Relaxed structures: Pnma GeSe(001) on R-3m GeSb2Te4(0001)

2 cells of GeSe(001) on 5 of GeSb2Te4(0001), with [010] along [10-10]; the film is strained by −2.3% and −2.5% in the plane and +3.1% along its normal. The learned potential PET-MAD placed the film on the substrate, for up to three pairs of terminations. DFT then relaxed up to 6 Å on each side of the interface, with the rest of the substrate held and the rest of the film rigid, and the same atoms of each slab alone.

The interface (50 Ge, 20 Sb, 40 Se and 40 Te atoms), relaxed in r2SCAN+rVV10:
150
Lattice="0 7.3783 0 -10.6496 -3.6891 0 0 0 64" pbc="T T F"
Te -10.648 -1.229 6.616
Te -6.388 -1.229 6.616
Te -8.518 2.46 6.616
Te -4.258 2.46 6.616
Te -2.128 6.149 6.616
Sb -8.514 -2.457 8.316
Sb -10.644 1.232 8.316
Sb -6.384 1.232 8.316
Sb -2.124 1.232 8.316
Sb -4.254 4.921 8.316
Te -10.648 -3.687 10.326
Te -8.518 0.002 10.326
Te -4.259 0.002 10.326
Te -6.389 3.692 10.326
Te -2.129 3.692 10.326
Ge -6.39 -1.23 11.982
Ge -8.52 2.459 11.982
Ge -4.26 2.459 11.982
Ge 0 2.459 11.982
Ge -2.13 6.149 11.982
Te -8.52 -2.459 13.671
Te -6.39 1.23 13.671
Te -2.13 1.23 13.671
Te -4.26 4.919 13.671
Te 0 4.919 13.671
Sb -8.52 0 15.68
Sb -4.26 0 15.68
Sb 0 0 15.68
Sb -6.39 3.689 15.68
Sb -2.13 3.689 15.68
Te -6.39 -1.23 17.38
Te -8.52 2.459 17.38
Te -4.26 2.459 17.38
Te 0 2.459 17.38
Te -2.13 6.149 17.38
Te -8.52 -2.459 20.335
Te -6.39 1.23 20.335
Te -2.13 1.23 20.335
Te -4.26 4.919 20.335
Te 0 4.919 20.335
Sb -8.52 0 22.035
Sb -4.26 0 22.035
Sb 0 0 22.035
Sb -6.39 3.689 22.035
Sb -2.13 3.689 22.035
Te -6.39 -1.23 24.043
Te -8.52 2.459 24.043
Te -4.26 2.459 24.043
Te 0 2.459 24.043
Te -2.13 6.149 24.043
Ge -8.52 -2.459 25.732
Ge -6.39 1.23 25.732
Ge -2.13 1.23 25.732
Ge -4.26 4.919 25.732
Ge 0 4.919 25.732
Te -8.517 0.007 27.428
Te -4.268 0.004 27.424
Te -10.648 3.689 27.402
Te -6.392 3.715 27.399
Te -2.133 3.677 27.4
Sb -10.617 -1.224 29.399
Sb -8.506 2.47 29.434
Sb -4.301 2.498 29.406
Sb -2.151 6.13 29.386
Sb -6.39 -1.212 29.47
Te -10.61 1.238 31.098
Te -2.185 1.225 31.051
Te -8.536 -2.444 31.156
Te -6.392 1.262 31.152
Te -4.251 4.938 31.151
Ge -1.605 3.177 33.569
Ge -1.585 6.698 33.583
Se -3.861 -0.587 34.796
Se -0.576 1.256 34.835
Se -3.868 3.071 34.793
Se -0.606 4.928 35.117
Ge -8.628 -2.441 35.404
Ge -8.692 1.24 35.399
Ge -3.359 1.241 36.5
Ge -3.404 4.929 36.492
Se -8.969 -0.609 37.11
Se -8.975 3.098 37.1
Se -5.835 1.236 37.173
Se -5.865 4.925 37.17
Ge -0.862 3.07 37.735
Ge -0.866 6.785 37.738
Ge -6.138 -0.602 38.9
Ge -6.138 3.075 38.899
Se -0.532 4.928 39.427
Se -0.529 1.239 39.463
Se -3.669 -0.608 39.594
Se -3.669 3.081 39.594
Ge -8.708 -2.447 40.085
Ge -8.708 1.242 40.085
Ge -3.383 1.239 41.314
Ge -3.383 4.928 41.314
Se -8.995 -0.605 41.805
Se -8.995 3.084 41.805
Se -5.858 1.238 41.952
Se -5.858 4.927 41.952
Ge -0.818 3.066 42.439
Ge -0.818 6.755 42.439
Ge -6.144 -0.613 43.67
Ge -6.144 3.076 43.67
Se -0.532 1.229 44.159
Se -0.532 4.918 44.159
Se -3.669 -0.608 44.306
Se -3.669 3.081 44.306
Ge -8.708 -2.447 44.796
Ge -8.708 1.242 44.796
Ge -3.383 1.239 46.025
Ge -3.383 4.928 46.025
Se -8.995 -0.605 46.516
Se -8.995 3.084 46.516
Se -5.858 1.238 46.662
Se -5.858 4.927 46.662
Ge -0.818 3.066 47.15
Ge -0.818 6.755 47.15
Ge -6.144 -0.613 48.38
Ge -6.144 3.076 48.38
Se -0.532 1.229 48.87
Se -0.532 4.918 48.87
Se -3.669 -0.608 49.016
Se -3.669 3.081 49.016
Ge -8.708 -2.447 49.507
Ge -8.708 1.242 49.507
Ge -3.383 1.239 50.736
Ge -3.383 4.928 50.736
Se -8.995 -0.605 51.227
Se -8.995 3.084 51.227
Se -5.858 1.238 51.373
Se -5.858 4.927 51.373
Ge -0.806 3.081 51.937
Ge -0.806 6.77 51.937
Ge -6.192 -0.608 53.082
Ge -6.192 3.081 53.082
Se -0.504 1.238 53.642
Se -0.504 4.927 53.642
Se -3.69 -0.605 53.756
Se -3.69 3.084 53.756
Ge -8.678 -2.449 54.352
Ge -8.678 1.24 54.352
Ge -3.337 1.241 55.436
Ge -3.337 4.93 55.436
Se -9.132 -0.604 56.035
Se -5.895 1.252 55.984
Se -9.132 3.085 56.035
Se -5.895 4.941 55.984
Ge -6.92 -0.592 57.357
Ge -6.92 3.098 57.357

The strained slab of Pnma GeSe(001) alone (40 Ge and 40 Se atoms), relaxed in r2SCAN+rVV10:
80
Lattice="0 7.3783 0 -10.6496 -3.6891 0 0 0 38.4" pbc="T T F"
Ge -1.585 3.083 7.284
Ge -1.585 6.772 7.285
Se -3.815 -0.61 8.581
Se -3.815 3.08 8.581
Se -0.594 1.239 8.689
Se -0.595 4.927 8.69
Ge -8.663 -2.453 9.183
Ge -8.664 1.236 9.183
Ge -3.354 1.235 10.283
Ge -3.354 4.923 10.283
Se -8.993 -0.609 10.877
Se -5.832 1.23 10.949
Se -8.993 3.081 10.877
Se -5.832 4.919 10.949
Ge -0.88 3.078 11.522
Ge -0.881 6.767 11.522
Ge -6.137 -0.614 12.673
Ge -6.136 3.075 12.673
Se -0.537 1.233 13.228
Se -0.537 4.922 13.228
Se -3.672 -0.616 13.388
Se -3.672 3.074 13.388
Ge -8.712 -2.455 13.878
Ge -8.712 1.234 13.878
Ge -3.387 1.231 15.107
Ge -3.387 4.92 15.107
Se -8.998 -0.613 15.598
Se -8.998 3.077 15.598
Se -5.861 1.231 15.745
Se -5.861 4.92 15.745
Ge -0.821 3.059 16.232
Ge -0.821 6.748 16.232
Ge -6.147 -0.621 17.463
Ge -6.147 3.068 17.463
Se -0.535 1.222 17.952
Se -0.535 4.911 17.952
Se -3.672 -0.616 18.099
Se -3.672 3.074 18.099
Ge -8.712 -2.455 18.589
Ge -8.712 1.234 18.589
Ge -3.387 1.231 19.818
Ge -3.387 4.92 19.818
Se -8.998 -0.613 20.309
Se -8.998 3.077 20.309
Se -5.861 1.231 20.455
Se -5.861 4.92 20.455
Ge -0.821 3.059 20.943
Ge -0.821 6.748 20.943
Ge -6.147 -0.621 22.174
Ge -6.147 3.068 22.174
Se -0.535 1.222 22.663
Se -0.535 4.911 22.663
Se -3.672 -0.616 22.809
Se -3.672 3.074 22.809
Ge -8.712 -2.455 23.3
Ge -8.712 1.234 23.3
Ge -3.387 1.231 24.529
Ge -3.387 4.92 24.529
Se -8.998 -0.613 25.02
Se -8.998 3.077 25.02
Se -5.861 1.231 25.166
Se -5.861 4.92 25.166
Ge -0.809 3.073 25.73
Ge -0.809 6.762 25.73
Ge -6.196 -0.616 26.875
Ge -6.196 3.073 26.875
Se -0.507 1.23 27.436
Se -0.507 4.919 27.436
Se -3.694 -0.613 27.549
Se -3.694 3.076 27.549
Ge -8.682 -2.456 28.145
Ge -8.682 1.233 28.145
Ge -3.341 1.234 29.229
Ge -3.341 4.923 29.229
Se -9.136 -0.611 29.828
Se -5.899 1.244 29.777
Se -9.136 3.078 29.828
Se -5.899 4.933 29.777
Ge -6.923 -0.599 31.15
Ge -6.923 3.09 31.15
